Relaxed structures: Immm Nb3B4(001) on P-6m2 WC(10-10)

4 cells of Nb3B4(001) on 5 of WC(10-10), with [100] along [1-21-6]; the film is strained by +1.6% and −2.3% in the plane and +0.4% along its normal. The learned potential PET-MAD placed the film on the substrate, for up to three pairs of terminations. DFT then relaxed up to 6 Å on each side of the interface, with the rest of the substrate held and the rest of the film rigid, and the same atoms of each slab alone.

The interface (32 B, 25 C, 24 Nb and 25 W atoms), relaxed in r2SCAN+rVV10:
106
Lattice="-5.6658 2.9049 0 -2.8329 -5.8098 0 0 0 38.4" pbc="T T F"
W -5.668 -2.905 6.73
W -2.835 -2.905 6.73
W -5.668 0 6.73
W -2.835 0 6.73
W -0.002 0 6.73
C -4.253 -4.358 7.456
C -7.086 -1.453 7.456
C -4.253 -1.453 7.456
C -1.42 -1.453 7.456
C -4.253 1.452 7.456
W -2.834 -4.357 9.161
W -5.667 -1.452 9.161
W -2.834 -1.452 9.161
W -5.667 1.452 9.161
W -2.834 1.452 9.161
C -7.087 -2.905 10.017
C -4.254 -2.905 10.017
C -1.421 -2.905 10.017
C -4.254 0 10.017
C -1.421 0 10.017
W -5.666 -2.905 11.691
W -2.833 -2.905 11.691
W -5.666 0 11.691
W -2.833 0 11.691
W 0 0 11.691
C -4.249 -4.357 12.529
C -7.082 -1.452 12.529
C -4.249 -1.452 12.529
C -1.416 -1.452 12.529
C -4.249 1.452 12.529
W -2.834 -4.359 14.206
W -5.665 -1.453 14.208
W -2.832 -1.451 14.207
W -2.834 1.447 14.208
W -5.664 1.458 14.208
C -7.075 -2.891 15.044
C -4.269 -2.913 15.043
C -7.062 0.007 15.043
C -4.256 -0.014 15.044
C -1.416 0 15.064
W -2.833 -2.905 16.664
W -5.649 0.003 16.75
W -2.838 0.015 16.735
W -5.66 2.889 16.735
W -5.681 -2.909 16.75
C -4.249 1.452 17.364
C -4.157 -4.393 17.582
C -4.269 -1.547 17.565
C -7.06 -1.358 17.566
C -1.508 -1.417 17.583
Nb -2.827 -2.904 19.329
Nb -5.662 -1.453 19.366
Nb -1.413 -0.001 19.378
Nb -4.245 1.453 19.404
B -4.954 -3.607 20.298
B -7.809 -2.193 20.295
B -3.515 -0.712 20.294
B -6.368 0.703 20.298
B -4.949 -0.015 21.15
B -3.537 -4.351 21.155
B -6.374 -2.889 21.15
B -2.12 -1.459 21.155
Nb -4.243 -2.177 22.082
Nb -7.079 -0.728 22.082
Nb -2.822 0.736 22.079
Nb -5.668 2.169 22.079
B -3.537 -4.355 22.99
B -6.375 -2.901 22.992
B -2.12 -1.454 22.99
B -4.948 -0.004 22.992
B -4.953 -3.631 23.954
B -7.787 -2.178 23.95
B -3.536 -0.726 23.95
B -6.37 0.726 23.954
Nb -2.828 -2.905 24.705
Nb -5.661 -1.452 24.705
Nb -1.412 0 24.705
Nb -4.245 1.452 24.705
Nb -4.954 -3.631 26.536
Nb -7.786 -2.179 26.536
Nb -3.537 -0.726 26.536
Nb -6.37 0.726 26.536
B -2.829 -2.905 27.274
B -5.662 -1.452 27.274
B -1.413 0 27.274
B -4.246 1.453 27.274
B -4.248 -2.178 28.232
B -7.081 -0.725 28.232
B -2.831 0.727 28.232
B -5.664 2.179 28.232
Nb -3.539 -4.356 29.131
Nb -6.372 -2.904 29.131
Nb -2.122 -1.451 29.131
Nb -4.955 0.001 29.131
B -4.248 -2.179 30.035
B -7.081 -0.727 30.035
B -2.831 0.726 30.035
B -5.664 2.178 30.035
B -2.831 -2.907 30.985
B -5.664 -1.455 30.985
B -1.415 -0.002 30.985
B -4.247 1.45 30.985
Nb -4.955 -3.632 31.691
Nb -7.788 -2.18 31.691
Nb -3.539 -0.727 31.691
Nb -6.371 0.725 31.691

The strained slab of Immm Nb3B4(001) alone (32 B and 24 Nb atoms), relaxed in r2SCAN+rVV10:
56
Lattice="-5.6658 2.9049 0 -2.8329 -5.8098 0 0 0 25.6" pbc="T T F"
Nb -2.824 -2.907 6.713
Nb -5.657 -1.455 6.713
Nb -1.408 -0.002 6.713
Nb -4.24 1.45 6.713
B -4.949 -3.634 7.412
B -7.782 -2.181 7.412
B -3.532 -0.729 7.412
B -6.365 0.724 7.412
B -3.532 -4.36 8.329
B -6.365 -2.907 8.329
B -2.116 -1.455 8.329
B -4.949 -0.002 8.329
Nb -4.241 -2.181 9.271
Nb -7.073 -0.728 9.271
Nb -2.824 0.724 9.271
Nb -5.657 2.176 9.271
B -3.532 -4.36 10.174
B -6.365 -2.907 10.174
B -2.116 -1.455 10.174
B -4.949 -0.002 10.174
B -4.949 -3.633 11.132
B -7.782 -2.181 11.132
B -3.532 -0.729 11.132
B -6.365 0.724 11.132
Nb -2.824 -2.907 11.885
Nb -5.657 -1.455 11.885
Nb -1.408 -0.002 11.885
Nb -4.241 1.45 11.885
Nb -4.949 -3.634 13.715
Nb -7.782 -2.181 13.715
Nb -3.533 -0.729 13.715
Nb -6.366 0.724 13.715
B -2.825 -2.907 14.454
B -5.658 -1.455 14.454
B -1.409 -0.002 14.454
B -4.242 1.45 14.454
B -4.244 -2.18 15.411
B -7.076 -0.728 15.411
B -2.827 0.725 15.411
B -5.66 2.177 15.411
Nb -3.534 -4.359 16.31
Nb -6.367 -2.906 16.31
Nb -2.118 -1.454 16.31
Nb -4.951 -0.001 16.31
B -4.244 -2.182 17.214
B -7.076 -0.729 17.214
B -2.827 0.723 17.214
B -5.66 2.176 17.214
B -2.827 -2.91 18.164
B -5.66 -1.457 18.164
B -1.41 -0.005 18.164
B -4.243 1.448 18.164
Nb -4.951 -3.635 18.87
Nb -7.784 -2.182 18.87
Nb -3.534 -0.73 18.87
Nb -6.367 0.723 18.87
